Relaxed point defects in BaTb2Se4 (Pnma)

Each is one defect in a periodic cell, named by the atoms that it adds and removes. Nearby atoms may have rearranged, and its site needn't be the most stable one. Unless it was free, the lattice is the bulk crystal's, which may come from another functional.

One Se vacancy (Ba12Se47Tb24, charge +2), relaxed in r2SCAN:
83
Lattice="0 -12.6279 0 -12.8228 0 0 0 0 -15.1948" pbc="T T T"
Se -4.791 -11.576 -14.839
Se -4.78 -7.361 -14.843
Se -4.779 -3.164 -14.842
Se -1.084 -11.576 -14.039
Se -1.078 -7.375 -13.955
Se -1.077 -3.147 -13.953
Tb -7.42 -11.575 -13.713
Tb -7.406 -7.353 -13.696
Tb -7.407 -3.169 -13.697
Tb -11.985 -9.483 -13.561
Tb -11.984 -1.037 -13.562
Tb -11.977 -5.26 -13.521
Se -10.16 -11.575 -12.731
Ba -3.347 -9.461 -12.748
Se -10.161 -7.367 -12.738
Ba -3.33 -5.265 -12.685
Se -10.161 -3.157 -12.738
Ba -3.347 -1.064 -12.747
Se -6.729 -9.466 -11.921
Se -6.699 -5.26 -11.903
Se -6.727 -1.054 -11.921
Se -0.273 -5.261 -10.856
Se -0.218 -9.552 -10.821
Se -0.218 -0.97 -10.821
Se -3.896 -11.575 -10.163
Ba -9.662 -9.408 -10.226
Ba -9.663 -1.118 -10.225
Se -3.748 -7.406 -10.052
Ba -9.722 -5.264 -10.108
Se -3.749 -3.12 -10.051
Tb -5.652 -9.433 -9.26
Tb -5.548 -5.263 -9.256
Tb -5.651 -1.09 -9.26
Tb -1.336 -11.575 -9.231
Tb -0.993 -7.381 -9.121
Tb -0.993 -3.14 -9.121
Se -7.508 -7.343 -8.774
Se -7.507 -3.181 -8.775
Se -7.652 -11.576 -8.744
Se -11.181 -7.432 -7.95
Se -11.182 -3.093 -7.946
Se -1.481 -9.559 -7.217
Se -1.589 -5.26 -7.24
Se -1.481 -0.965 -7.216
Se -5.319 -9.476 -6.459
Se -5.32 -1.048 -6.459
Se -5.328 -5.262 -6.435
Tb -11.764 -5.264 -6.145
Tb -7.218 -11.576 -5.933
Tb -7.25 -7.357 -5.944
Tb -7.25 -3.165 -5.945
Tb -11.838 -9.258 -5.844
Tb -11.839 -1.264 -5.842
Se -9.088 -9.492 -5.154
Se -9.089 -1.033 -5.156
Ba -3.094 -11.577 -5.086
Ba -3.106 -7.361 -5.111
Se -9.058 -5.261 -5.112
Ba -3.108 -3.16 -5.112
Se -12.455 -11.574 -4.365
Se -12.547 -7.235 -4.239
Se -12.549 -3.291 -4.242
Se -6.106 -11.577 -3.304
Se -6.111 -7.376 -3.314
Se -6.112 -3.151 -3.314
Ba -9.488 -11.576 -2.482
Se -2.635 -9.473 -2.508
Ba -9.495 -7.349 -2.459
Se -2.663 -5.261 -2.492
Ba -9.494 -3.171 -2.458
Se -2.636 -1.052 -2.507
Tb -0.825 -11.577 -1.667
Tb -0.894 -7.36 -1.572
Tb -0.894 -3.166 -1.573
Tb -5.389 -9.47 -1.54
Tb -5.397 -5.262 -1.546
Tb -5.389 -1.055 -1.54
Se -11.757 -9.457 -1.187
Se -11.756 -1.069 -1.186
Se -11.774 -5.262 -1.133
Se -8.016 -9.464 -0.389
Se -8.02 -5.261 -0.385
Se -8.016 -1.058 -0.389

One Ba vacancy (Ba11Se48Tb24, charge -2), relaxed in r2SCAN:
83
Lattice="0 -12.6279 0 -12.8228 0 0 0 0 -15.1948" pbc="T T T"
Se -4.826 -11.578 -14.793
Se -4.815 -7.359 -14.801
Se -4.817 -3.169 -14.803
Se -1.085 -11.577 -14.089
Se -1.081 -7.354 -14.018
Se -1.08 -3.169 -14.019
Tb -7.445 -11.577 -13.67
Tb -7.436 -7.364 -13.677
Tb -7.436 -3.16 -13.676
Tb -12.006 -9.481 -13.555
Tb -12.005 -1.04 -13.553
Tb -11.987 -5.26 -13.53
Se -10.187 -11.575 -12.707
Ba -3.313 -9.478 -12.725
Se -10.181 -7.374 -12.709
Ba -3.324 -5.265 -12.699
Se -10.181 -3.152 -12.708
Ba -3.315 -1.051 -12.724
Se -6.734 -9.468 -11.9
Se -6.725 -5.261 -11.898
Se -6.734 -1.054 -11.9
Se -0.316 -9.483 -10.907
Se -0.303 -5.263 -10.888
Se -0.317 -1.041 -10.905
Se -3.779 -11.576 -10.126
Ba -9.742 -9.474 -10.087
Se -3.767 -7.37 -10.101
Ba -9.739 -5.264 -10.098
Se -3.767 -3.158 -10.102
Ba -9.742 -1.05 -10.089
Tb -5.579 -9.48 -9.233
Tb -5.566 -5.264 -9.235
Tb -5.577 -1.047 -9.235
Tb -1.062 -11.575 -9.065
Tb -1.018 -7.385 -9.096
Tb -1.018 -3.141 -9.096
Se -7.502 -11.577 -8.757
Se -7.501 -7.354 -8.797
Se -7.499 -3.171 -8.797
Se -11.214 -11.578 -8.002
Se -11.193 -7.355 -7.985
Se -11.194 -3.17 -7.985
Se -1.592 -1.063 -7.25
Se -1.594 -9.461 -7.249
Se -1.625 -5.262 -7.202
Se -5.323 -9.451 -6.455
Se -5.322 -1.075 -6.457
Se -5.298 -5.262 -6.418
Tb -11.819 -9.49 -6.088
Tb -11.815 -5.263 -6.081
Tb -11.819 -1.036 -6.086
Tb -7.219 -7.383 -5.974
Tb -7.22 -3.139 -5.972
Tb -7.114 -11.576 -5.911
Se -9.043 -9.47 -5.159
Se -9.043 -1.053 -5.159
Ba -3.073 -7.538 -5.077
Se -9.056 -5.262 -5.125
Ba -3.072 -2.988 -5.076
Se -12.391 -11.576 -4.292
Se -12.503 -7.376 -4.305
Se -12.502 -3.15 -4.305
Se -6.108 -7.373 -3.288
Se -6.108 -3.158 -3.287
Se -6.205 -11.577 -3.221
Ba -9.505 -11.576 -2.524
Ba -9.496 -7.379 -2.522
Se -2.635 -5.264 -2.502
Ba -9.497 -3.14 -2.523
Se -2.653 -9.424 -2.344
Se -2.652 -1.102 -2.344
Tb -0.886 -11.576 -1.782
Tb -0.829 -3.155 -1.65
Tb -0.828 -7.374 -1.649
Tb -5.393 -9.488 -1.531
Tb -5.372 -5.265 -1.533
Tb -5.394 -1.039 -1.532
Se -11.732 -9.471 -1.173
Se -11.715 -5.264 -1.158
Se -11.736 -1.055 -1.173
Se -8.034 -9.462 -0.362
Se -8.018 -5.261 -0.394
Se -8.033 -1.063 -0.363

One Tb vacancy (Ba12Se48Tb23, charge -3), relaxed in r2SCAN:
83
Lattice="0 -12.6279 0 -12.8228 0 0 0 0 -15.1948" pbc="T T T"
Se -4.784 -11.577 -14.755
Se -4.784 -7.369 -14.793
Se -4.788 -3.155 -14.795
Se -1.086 -11.575 -14.052
Se -1.087 -7.37 -14.025
Se -1.085 -3.15 -14.025
Tb -7.426 -11.573 -13.673
Tb -7.417 -7.376 -13.686
Tb -7.419 -3.148 -13.685
Tb -11.993 -9.476 -13.556
Tb -11.992 -1.041 -13.554
Tb -11.999 -5.26 -13.531
Se -10.181 -11.573 -12.711
Ba -3.337 -9.474 -12.666
Se -10.181 -7.371 -12.718
Ba -3.336 -5.264 -12.681
Se -10.182 -3.153 -12.719
Ba -3.338 -1.053 -12.665
Se -6.7 -9.446 -11.927
Se -6.73 -5.261 -11.899
Se -6.702 -1.073 -11.93
Se -0.305 -9.479 -10.902
Se -0.32 -5.261 -10.897
Se -0.305 -1.044 -10.901
Se -3.747 -11.573 -10.061
Ba -9.689 -9.499 -10.063
Se -3.778 -7.37 -10.098
Ba -9.728 -5.262 -10.093
Se -3.778 -3.158 -10.098
Ba -9.689 -1.027 -10.065
Tb -5.634 -9.534 -9.164
Tb -5.575 -5.264 -9.213
Tb -5.63 -0.991 -9.17
Tb -1.002 -11.576 -9.083
Tb -1.042 -7.383 -9.116
Tb -1.042 -3.14 -9.115
Se -7.501 -11.577 -8.834
Se -7.515 -7.352 -8.78
Se -7.511 -3.17 -8.776
Se -11.201 -11.577 -7.969
Se -11.226 -7.357 -8.005
Se -11.227 -3.166 -8.006
Se -1.583 -9.468 -7.221
Se -1.602 -5.261 -7.236
Se -1.581 -1.054 -7.22
Se -5.253 -1.186 -6.452
Se -5.249 -9.338 -6.449
Se -5.353 -5.259 -6.409
Tb -11.764 -5.262 -6.08
Tb -11.744 -9.458 -6.049
Tb -11.743 -1.067 -6.048
Tb -7.236 -7.455 -5.936
Tb -7.239 -3.067 -5.931
Ba -3.315 -11.576 -5.172
Se -9.138 -9.323 -5.064
Ba -3.108 -7.354 -5.124
Se -9.05 -5.264 -5.117
Ba -3.107 -3.167 -5.123
Se -9.139 -1.196 -5.064
Se -12.53 -11.576 -4.329
Se -12.571 -7.333 -4.313
Se -12.573 -3.191 -4.314
Se -6.094 -7.359 -3.258
Se -6.091 -3.169 -3.256
Se -6.047 -11.574 -3.249
Ba -9.339 -11.575 -2.762
Se -2.636 -9.477 -2.481
Ba -9.508 -7.358 -2.523
Ba -9.508 -3.161 -2.526
Se -2.634 -1.046 -2.482
Se -2.645 -5.264 -2.438
Tb -0.797 -11.577 -1.703
Tb -0.828 -7.387 -1.664
Tb -0.832 -3.141 -1.665
Tb -5.393 -9.518 -1.535
Tb -5.39 -5.264 -1.505
Tb -5.392 -1.004 -1.539
Se -11.712 -9.479 -1.182
Se -11.748 -5.261 -1.156
Se -11.716 -1.048 -1.18
Se -8.028 -9.477 -0.385
Se -8.025 -5.26 -0.374
Se -8.024 -1.045 -0.385

One Tb vacancy (Ba12Se48Tb23, charge -2, atomic moments summing to 0.6 μB), relaxed in r2SCAN:
83
Lattice="0 -12.6279 0 -12.8228 0 0 0 0 -15.1948" pbc="T T T"
Se -4.789 -11.577 -14.756
Se -4.797 -7.381 -14.784
Se -4.797 -3.147 -14.788
Se -1.083 -11.574 -14.052
Se -1.083 -7.372 -14.025
Se -1.084 -3.149 -14.023
Tb -7.44 -11.577 -13.699
Tb -7.424 -7.379 -13.674
Tb -7.424 -3.145 -13.673
Tb -11.989 -9.478 -13.562
Tb -11.99 -1.041 -13.561
Tb -11.998 -5.259 -13.535
Se -10.179 -11.575 -12.696
Ba -3.326 -9.476 -12.679
Se -10.181 -7.368 -12.714
Ba -3.33 -5.265 -12.702
Se -10.179 -3.153 -12.714
Ba -3.327 -1.049 -12.68
Se -6.721 -9.489 -11.887
Se -6.73 -5.261 -11.898
Se -6.718 -1.037 -11.891
Se -0.313 -9.477 -10.902
Se -0.319 -5.262 -10.896
Se -0.313 -1.044 -10.901
Se -3.745 -11.574 -10.064
Ba -9.741 -9.461 -10.076
Se -3.758 -7.343 -10.109
Ba -9.732 -5.262 -10.093
Se -3.76 -3.175 -10.11
Ba -9.738 -1.059 -10.077
Tb -5.541 -9.452 -9.173
Tb -5.58 -5.261 -9.219
Tb -5.545 -1.066 -9.175
Tb -1 -11.573 -9.087
Tb -1.028 -7.378 -9.11
Tb -1.029 -3.148 -9.115
Se -7.439 -11.567 -8.935
Se -7.505 -7.361 -8.776
Se -7.506 -3.157 -8.775
Se -11.178 -11.578 -7.971
Se -11.222 -7.353 -7.996
Se -11.224 -3.169 -7.997
Se -1.595 -9.47 -7.221
Se -1.611 -5.261 -7.234
Se -1.599 -1.052 -7.22
Se -5.293 -9.37 -6.45
Se -5.279 -1.151 -6.451
Se -5.358 -5.265 -6.414
Tb -11.78 -5.261 -6.076
Tb -11.748 -9.452 -6.042
Tb -11.75 -1.071 -6.045
Tb -7.264 -7.439 -5.925
Tb -7.259 -3.086 -5.925
Ba -3.28 -11.572 -5.148
Se -9.141 -9.331 -5.069
Ba -3.109 -7.357 -5.11
Se -9.062 -5.259 -5.118
Ba -3.107 -3.166 -5.111
Se -9.141 -1.197 -5.071
Se -12.529 -11.577 -4.334
Se -12.574 -7.334 -4.313
Se -12.575 -3.188 -4.314
Se -6.046 -11.579 -3.261
Se -6.093 -7.359 -3.259
Se -6.093 -3.171 -3.258
Ba -9.345 -11.575 -2.759
Se -2.638 -9.476 -2.478
Ba -9.507 -7.358 -2.522
Ba -9.506 -3.166 -2.52
Se -2.638 -1.049 -2.48
Se -2.651 -5.263 -2.433
Tb -0.794 -11.578 -1.702
Tb -0.829 -7.385 -1.662
Tb -0.83 -3.142 -1.659
Tb -5.393 -9.52 -1.538
Tb -5.389 -5.265 -1.501
Tb -5.392 -1.005 -1.536
Se -11.711 -9.478 -1.186
Se -11.745 -5.263 -1.159
Se -11.712 -1.049 -1.185
Se -8.029 -9.474 -0.379
Se -8.021 -5.263 -0.352
Se -8.029 -1.052 -0.382

One interstitial Se atom (Ba12Se49Tb24, charge -2), loosely relaxed in r2SCAN:
85
Lattice="0 -12.6279 0 -12.8228 0 0 0 0 -15.1948" pbc="T T T"
Se -4.787 -7.366 -14.797
Se -4.866 -11.462 -14.708
Se -4.869 -3.268 -14.711
Se -1.023 -7.363 -14.019
Se -1.016 -11.249 -13.925
Se -1.015 -3.48 -13.922
Tb -7.5 -11.598 -13.691
Tb -7.403 -7.366 -13.65
Tb -7.502 -3.133 -13.691
Tb -12.374 -1.049 -13.653
Tb -11.854 -9.42 -13.603
Tb -11.851 -5.308 -13.605
Se -10.234 -11.639 -12.757
Se -10.235 -3.088 -12.755
Ba -3.291 -9.427 -12.663
Ba -3.29 -5.306 -12.664
Se -10.09 -7.364 -12.612
Ba -3.453 -1.052 -12.529
Se -6.754 -9.489 -11.877
Se -6.754 -5.24 -11.878
Se -6.783 -1.051 -11.862
Se -0.248 -9.452 -10.872
Se -0.246 -5.278 -10.87
Se -0.384 -1.05 -10.905
Ba -9.794 -1.051 -10.164
Ba -9.748 -9.502 -10.092
Ba -9.75 -5.232 -10.091
Se -3.791 -11.553 -9.99
Se -3.771 -7.366 -10.017
Se -3.792 -3.179 -9.992
Tb -5.628 -5.267 -9.251
Tb -5.628 -9.465 -9.249
Tb -5.647 -1.051 -9.207
Tb -1.001 -11.552 -9.132
Tb -0.966 -7.365 -9.136
Tb -1.001 -3.178 -9.133
Se -7.536 -7.365 -8.753
Se -7.531 -11.579 -8.706
Se -7.529 -3.152 -8.706
Se -11.214 -11.59 -7.976
Se -11.17 -7.366 -7.96
Se -11.214 -3.141 -7.977
Se -1.593 -1.051 -7.272
Se -1.58 -9.436 -7.24
Se -1.579 -5.294 -7.241
Se -5.351 -9.435 -6.433
Se -5.354 -5.296 -6.433
Se -5.324 -1.052 -6.42
Tb -11.79 -9.478 -6.067
Tb -11.79 -5.254 -6.066
Tb -11.831 -1.052 -6.042
Tb -7.209 -11.582 -5.863
Tb -7.271 -7.367 -5.926
Tb -7.209 -3.149 -5.862
Ba -3.084 -11.494 -5.253
Ba -3.079 -3.235 -5.255
Se -9.049 -9.483 -5.089
Ba -3.09 -7.362 -5.086
Se -9.05 -5.249 -5.091
Se -9.053 -1.051 -5.102
Se -12.485 -11.546 -4.305
Se -12.529 -7.366 -4.32
Se -12.487 -3.185 -4.305
Se -6.126 -7.367 -3.277
Se -6.031 -11.613 -3.248
Se -6.031 -3.12 -3.248
Se -2.549 -1.05 -3.208
Ba -9.489 -11.59 -2.455
Se -2.669 -9.47 -2.495
Ba -9.536 -7.363 -2.487
Se -2.669 -5.26 -2.492
Ba -9.486 -3.138 -2.456
Tb -0.96 -11.69 -1.634
Tb -0.84 -7.368 -1.638
Tb -0.962 -3.043 -1.633
Tb -5.401 -9.485 -1.505
Tb -5.402 -5.247 -1.504
Tb -4.918 -1.051 -1.435
Se -11.756 -9.486 -1.23
Se -11.757 -5.245 -1.23
Se -11.668 -1.054 -1.193
Se -8.06 -9.444 -0.364
Se -8.06 -5.287 -0.363
Se -7.83 -1.051 -0.435
Se -2.291 -1.052 -0.18

One interstitial Se atom (Ba12Se49Tb24, charge -1, atomic moments summing to 0.6 μB), relaxed in r2SCAN:
85
Lattice="0 -12.6279 0 -12.8228 0 0 0 0 -15.1948" pbc="T T T"
Se -4.799 -7.365 -14.796
Se -4.88 -11.467 -14.725
Se -4.874 -3.261 -14.732
Se -1.064 -7.364 -14.012
Se -1.005 -11.472 -13.907
Se -1.007 -3.257 -13.909
Tb -7.463 -11.577 -13.66
Tb -7.427 -7.364 -13.656
Tb -7.46 -3.153 -13.662
Tb -11.935 -9.446 -13.558
Tb -11.935 -5.279 -13.56
Tb -12.013 -1.049 -13.526
Se -10.181 -11.587 -12.682
Ba -3.302 -9.457 -12.677
Se -10.139 -7.365 -12.654
Ba -3.3 -5.278 -12.679
Se -10.179 -3.142 -12.683
Ba -3.344 -1.052 -12.621
Se -6.744 -9.465 -11.873
Se -6.74 -5.261 -11.874
Se -6.733 -1.051 -11.873
Se -0.27 -9.46 -10.876
Se -0.268 -5.273 -10.874
Se -0.297 -1.051 -10.867
Ba -9.736 -9.478 -10.076
Ba -9.736 -5.257 -10.077
Ba -9.735 -1.051 -10.072
Se -3.764 -11.565 -10.028
Se -3.758 -7.366 -10.05
Se -3.763 -3.169 -10.032
Tb -5.595 -9.463 -9.253
Tb -5.596 -5.268 -9.252
Tb -5.596 -1.053 -9.229
Tb -0.99 -11.564 -9.121
Tb -0.982 -7.368 -9.132
Tb -0.99 -3.168 -9.124
Se -7.511 -7.366 -8.753
Se -7.5 -11.574 -8.733
Se -7.502 -3.157 -8.733
Se -11.202 -11.58 -7.958
Se -11.183 -7.367 -7.96
Se -11.202 -3.154 -7.958
Se -1.583 -9.438 -7.236
Se -1.582 -5.297 -7.239
Se -1.597 -1.053 -7.25
Se -5.357 -9.438 -6.432
Se -5.357 -5.295 -6.431
Se -5.331 -1.052 -6.42
Tb -11.791 -9.471 -6.062
Tb -11.79 -5.263 -6.06
Tb -11.821 -1.054 -6.038
Tb -7.236 -11.578 -5.9
Tb -7.278 -7.366 -5.927
Tb -7.234 -3.154 -5.9
Ba -3.105 -11.478 -5.262
Ba -3.098 -3.257 -5.269
Se -9.056 -9.476 -5.086
Ba -3.098 -7.365 -5.081
Se -9.056 -5.255 -5.088
Se -9.056 -1.053 -5.102
Se -12.476 -11.546 -4.296
Se -12.531 -7.368 -4.3
Se -12.481 -3.188 -4.297
Se -6.074 -11.591 -3.266
Se -6.129 -7.367 -3.28
Se -6.077 -3.141 -3.266
Se -2.512 -1.059 -3.2
Ba -9.499 -11.579 -2.467
Se -2.669 -9.484 -2.484
Ba -9.538 -7.362 -2.471
Se -2.67 -5.247 -2.483
Ba -9.501 -3.149 -2.466
Tb -0.9 -11.65 -1.647
Tb -0.855 -7.364 -1.641
Tb -0.909 -3.072 -1.641
Tb -5.411 -9.469 -1.5
Tb -5.413 -5.262 -1.503
Tb -5.213 -1.051 -1.481
Se -11.772 -9.483 -1.181
Se -11.772 -5.246 -1.182
Se -11.693 -1.053 -1.155
Se -2.528 -1.031 -0.553
Se -8.062 -9.454 -0.361
Se -8.062 -5.274 -0.36
Se -7.936 -1.051 -0.389

One interstitial Ba atom (Ba13Se48Tb24, charge +2), loosely relaxed in r2SCAN:
85
Lattice="0 -12.6279 0 -12.8228 0 0 0 0 -15.1948" pbc="T T T"
Se -4.875 -11.63 -14.816
Se -4.752 -7.366 -14.803
Se -4.873 -3.1 -14.816
Se -0.986 -11.451 -14.024
Se -1.063 -7.364 -14.027
Se -0.989 -3.276 -14.025
Tb -7.38 -7.365 -13.65
Tb -7.466 -11.565 -13.623
Tb -7.465 -3.164 -13.623
Tb -11.924 -9.398 -13.51
Tb -11.925 -5.326 -13.509
Tb -11.901 -1.049 -13.512
Se -10.176 -11.568 -12.679
Ba -3.304 -9.479 -12.673
Se -10.105 -7.363 -12.672
Ba -3.303 -5.259 -12.672
Se -10.175 -3.159 -12.678
Ba -3.43 -1.057 -12.091
Se -6.681 -9.485 -11.892
Se -6.68 -5.241 -11.892
Se -6.734 -1.051 -11.84
Se -0.292 -9.477 -10.903
Se -0.29 -5.253 -10.902
Se -0.316 -1.052 -10.904
Ba -9.716 -9.467 -10.08
Se -3.762 -7.367 -10.084
Ba -9.716 -5.265 -10.081
Ba -9.721 -1.05 -10.07
Se -3.769 -11.549 -9.869
Se -3.768 -3.183 -9.864
Tb -5.593 -9.435 -9.222
Tb -1.011 -7.366 -9.15
Tb -5.593 -5.296 -9.223
Tb -0.96 -11.556 -9.094
Tb -0.959 -3.175 -9.093
Tb -5.669 -1.051 -9.102
Se -7.514 -11.555 -8.758
Se -7.515 -7.365 -8.759
Se -7.514 -3.175 -8.759
Se -11.168 -11.563 -7.981
Se -11.195 -7.366 -8.01
Se -11.168 -3.168 -7.98
Se -1.578 -9.442 -7.24
Se -1.577 -5.29 -7.241
Se -1.562 -1.051 -7.229
Se -5.357 -9.453 -6.414
Se -5.358 -5.28 -6.414
Se -5.385 -1.051 -6.341
Tb -11.778 -9.424 -6.105
Tb -11.777 -5.308 -6.105
Tb -11.751 -1.051 -6.13
Tb -7.302 -11.548 -5.952
Tb -7.302 -3.183 -5.953
Tb -7.258 -7.366 -5.943
Ba -3.112 -11.525 -5.253
Ba -3.112 -3.207 -5.257
Se -9.07 -9.451 -5.102
Ba -3.085 -7.365 -5.131
Se -9.069 -5.279 -5.105
Se -9.056 -1.052 -5.077
Se -12.456 -11.565 -4.375
Se -12.455 -3.166 -4.377
Se -12.518 -7.365 -4.302
Se -6.172 -11.485 -3.307
Se -6.086 -7.366 -3.279
Se -6.172 -3.25 -3.309
Se -2.714 -1.056 -2.936
Ba -9.494 -11.552 -2.509
Se -2.647 -9.472 -2.491
Ba -9.43 -7.362 -2.501
Se -2.647 -5.261 -2.492
Ba -9.496 -3.177 -2.509
Tb -0.658 -3.37 -1.851
Tb -0.654 -11.362 -1.847
Tb -0.848 -7.367 -1.661
Tb -5.703 -1.054 -1.716
Tb -5.397 -9.444 -1.502
Tb -5.397 -5.288 -1.502
Se -11.666 -9.403 -1.167
Se -11.668 -5.328 -1.166
Se -11.889 -1.052 -1.175
Se -8.145 -1.05 -0.357
Se -8.009 -9.47 -0.342
Se -8.009 -5.258 -0.342
Ba -2.605 -1.047 -0.053

One interstitial Tb atom (Ba12Se48Tb25, charge +3), relaxed in r2SCAN:
85
Lattice="0 -12.6279 0 -12.8228 0 0 0 0 -15.1948" pbc="T T T"
Tb -2.726 -1.049 -15.19
Se -4.777 -11.75 -14.832
Se -4.748 -7.366 -14.798
Se -4.777 -2.98 -14.831
Se -1.141 -11.639 -14.107
Se -1.141 -3.089 -14.108
Se -1.101 -7.364 -14.028
Tb -7.382 -7.365 -13.664
Tb -7.459 -11.585 -13.626
Tb -7.46 -3.145 -13.626
Tb -11.987 -9.415 -13.505
Tb -11.986 -5.311 -13.503
Tb -11.903 -1.049 -13.548
Se -10.192 -11.555 -12.725
Ba -3.34 -9.49 -12.652
Se -10.163 -7.364 -12.745
Ba -3.34 -5.248 -12.651
Se -10.192 -3.172 -12.724
Ba -3.39 -1.058 -12.043
Se -6.686 -9.494 -11.906
Se -6.685 -5.233 -11.906
Se -6.724 -1.052 -11.841
Se -0.339 -9.499 -10.928
Se -0.339 -5.231 -10.928
Se -0.294 -1.053 -10.902
Ba -9.727 -9.464 -10.1
Se -3.773 -7.366 -10.088
Ba -9.725 -5.268 -10.1
Ba -9.727 -1.05 -10.09
Se -3.771 -11.547 -9.852
Se -3.771 -3.184 -9.845
Tb -5.602 -9.438 -9.213
Tb -5.602 -5.294 -9.213
Tb -0.962 -11.564 -9.077
Tb -1.029 -7.365 -9.145
Tb -0.961 -3.167 -9.074
Tb -5.672 -1.051 -9.091
Se -7.52 -11.553 -8.761
Se -7.524 -7.366 -8.757
Se -7.52 -3.176 -8.762
Se -11.162 -11.558 -7.987
Se -11.208 -7.365 -8.029
Se -11.159 -3.173 -7.986
Se -1.583 -9.447 -7.233
Se -1.582 -5.285 -7.232
Se -1.562 -1.051 -7.209
Se -5.348 -9.455 -6.409
Se -5.349 -5.276 -6.41
Se -5.368 -1.051 -6.328
Tb -11.772 -9.422 -6.108
Tb -11.771 -5.308 -6.107
Tb -11.728 -1.052 -6.138
Tb -7.296 -11.549 -5.957
Tb -7.295 -3.182 -5.957
Tb -7.255 -7.366 -5.94
Ba -3.105 -11.535 -5.221
Ba -3.104 -3.196 -5.221
Se -9.064 -9.453 -5.089
Ba -3.074 -7.365 -5.133
Se -9.063 -5.277 -5.091
Se -9.043 -1.051 -5.06
Se -12.484 -11.576 -4.39
Se -12.485 -3.154 -4.39
Se -12.492 -7.365 -4.291
Se -6.129 -11.481 -3.313
Se -6.065 -7.366 -3.271
Se -6.125 -3.252 -3.313
Se -2.679 -1.051 -2.623
Ba -9.487 -11.544 -2.508
Se -2.623 -9.481 -2.5
Ba -9.422 -7.363 -2.48
Se -2.622 -5.252 -2.5
Ba -9.487 -3.185 -2.51
Tb -0.633 -11.387 -1.851
Tb -0.634 -3.346 -1.849
Tb -0.839 -7.367 -1.669
Tb -5.745 -1.052 -1.715
Tb -5.355 -9.437 -1.521
Tb -5.354 -5.294 -1.521
Se -11.815 -1.052 -1.2
Se -11.672 -9.419 -1.129
Se -11.673 -5.314 -1.129
Se -7.952 -5.232 -0.35
Se -8.152 -1.051 -0.351
Se -7.953 -9.497 -0.349

One interstitial Tb atom (Ba12Se48Tb25, charge +2, atomic moments summing to 0.7 μB), relaxed in r2SCAN:
85
Lattice="0 -12.6279 0 -12.8228 0 0 0 0 -15.1948" pbc="T T T"
Tb -2.728 -1.048 -15.183
Se -4.779 -11.714 -14.814
Se -4.757 -7.367 -14.798
Se -4.777 -3.016 -14.821
Se -1.142 -11.596 -14.115
Se -1.145 -3.131 -14.114
Se -1.106 -7.365 -14.024
Tb -7.392 -7.364 -13.666
Tb -7.46 -11.59 -13.634
Tb -7.459 -3.143 -13.637
Tb -11.975 -1.049 -13.553
Tb -11.997 -9.436 -13.523
Tb -11.998 -5.289 -13.52
Se -10.194 -11.57 -12.722
Ba -3.335 -9.491 -12.664
Se -10.172 -7.363 -12.749
Ba -3.335 -5.249 -12.665
Se -10.192 -3.16 -12.726
Ba -3.361 -1.057 -12.059
Se -6.693 -9.491 -11.902
Se -6.691 -5.236 -11.9
Se -6.714 -1.053 -11.848
Se -0.338 -9.497 -10.922
Se -0.34 -5.233 -10.921
Se -0.305 -1.053 -10.883
Ba -9.731 -9.468 -10.119
Se -3.776 -7.366 -10.087
Ba -9.728 -5.265 -10.12
Ba -9.729 -1.051 -10.11
Se -3.772 -11.544 -9.855
Se -3.772 -3.188 -9.849
Tb -5.607 -9.437 -9.218
Tb -5.607 -5.295 -9.217
Tb -0.967 -11.56 -9.071
Tb -1.031 -7.366 -9.145
Tb -0.965 -3.17 -9.069
Tb -5.671 -1.052 -9.109
Se -7.52 -11.557 -8.754
Se -7.531 -7.365 -8.756
Se -7.521 -3.174 -8.756
Se -11.166 -11.561 -7.989
Se -11.211 -7.366 -8.028
Se -11.164 -3.17 -7.988
Se -1.587 -9.446 -7.228
Se -1.585 -5.286 -7.226
Se -1.568 -1.051 -7.205
Se -5.341 -9.457 -6.415
Se -5.342 -5.273 -6.413
Se -5.367 -1.051 -6.344
Tb -11.772 -9.426 -6.107
Tb -11.771 -5.304 -6.107
Tb -11.739 -1.051 -6.131
Tb -7.291 -11.546 -5.943
Tb -7.247 -7.366 -5.937
Tb -7.291 -3.183 -5.945
Ba -3.104 -11.539 -5.2
Ba -3.104 -3.189 -5.202
Se -9.063 -9.449 -5.094
Ba -3.077 -7.364 -5.121
Se -9.062 -5.282 -5.096
Se -9.047 -1.05 -5.078
Se -12.48 -11.571 -4.384
Se -12.478 -3.161 -4.384
Se -12.493 -7.365 -4.296
Se -6.121 -11.492 -3.31
Se -6.067 -7.366 -3.271
Se -6.125 -3.242 -3.311
Se -2.636 -1.053 -2.644
Ba -9.476 -11.556 -2.502
Se -2.625 -9.471 -2.503
Ba -9.427 -7.362 -2.475
Se -2.623 -5.26 -2.504
Ba -9.478 -3.174 -2.504
Tb -0.656 -11.4 -1.831
Tb -0.659 -3.329 -1.832
Tb -0.833 -7.366 -1.655
Tb -5.66 -1.054 -1.67
Tb -5.355 -9.447 -1.511
Tb -5.353 -5.283 -1.511
Se -11.664 -9.425 -1.15
Se -11.804 -1.05 -1.196
Se -11.667 -5.306 -1.148
Se -7.959 -9.495 -0.351
Se -7.957 -5.238 -0.354
Se -8.12 -1.051 -0.355
